Relaxed point defects in Ta2Nb5Co6 (R-3m)

Each is one defect in a periodic cell, named by the atoms that it adds and removes. Nearby atoms may have rearranged, and its site needn't be the most stable one. Unless it was free, the lattice is the bulk crystal's, which may come from another functional.

Cd in place of one Nb atom (CdCo24Nb19Ta8, net moment 0.9 μB), relaxed in r2SCAN:
52
Lattice="4.8631 -8.4231 0 5.1052 8.5629 -0.0118 4.933 -2.7673 8.7991" pbc="T T T"
Nb 4.87 -8.419 0.021
Nb 2.434 -4.21 0.004
Nb 4.908 -5.593 0.323
Nb 2.474 -1.377 0.323
Nb 7.468 -1.304 0.321
Cd 5.036 2.907 0.315
Co 6.144 -7.684 2.073
Co 7.387 -5.587 2.083
Co 3.707 -3.476 2.064
Co 6.147 -3.436 2.076
Co 8.682 -3.386 2.063
Co 4.96 -1.382 2.076
Co 9.948 -1.316 2.07
Co 3.718 0.767 2.083
Co 6.272 0.788 2.063
Co 8.698 0.85 2.07
Co 7.523 2.893 2.078
Co 6.267 5.068 2.078
Ta 4.912 -5.579 3.071
Ta 2.487 -1.379 3.071
Ta 7.456 -1.31 3.068
Ta 5.028 2.903 3.096
Nb 9.972 0.142 4.321
Nb 7.427 -4.142 4.374
Nb 4.942 -2.762 4.431
Nb 9.922 -2.695 4.438
Nb 4.99 0.079 4.374
Nb 7.49 1.517 4.438
Nb 7.536 4.351 4.365
Nb 7.368 -6.977 4.45
Ta 7.442 -1.319 5.73
Ta 12.437 -1.256 5.713
Ta 9.994 2.976 5.713
Ta 9.884 -5.524 5.756
Co 8.64 -7.683 6.727
Co 7.392 -5.522 6.727
Co 6.207 -3.469 6.726
Co 8.643 -3.425 6.74
Co 11.197 -3.394 6.713
Co 4.962 -1.314 6.726
Co 9.95 -1.235 6.672
Co 6.219 0.775 6.74
Co 8.768 0.812 6.672
Co 11.196 0.848 6.682
Co 7.522 2.971 6.713
Co 8.767 5.061 6.728
Nb 12.45 -1.254 8.445
Nb 10.002 2.987 8.445
Nb 9.873 -5.531 8.472
Nb 7.447 -1.316 8.48
Nb 12.345 -6.891 8.785
Nb 9.931 -2.709 8.785
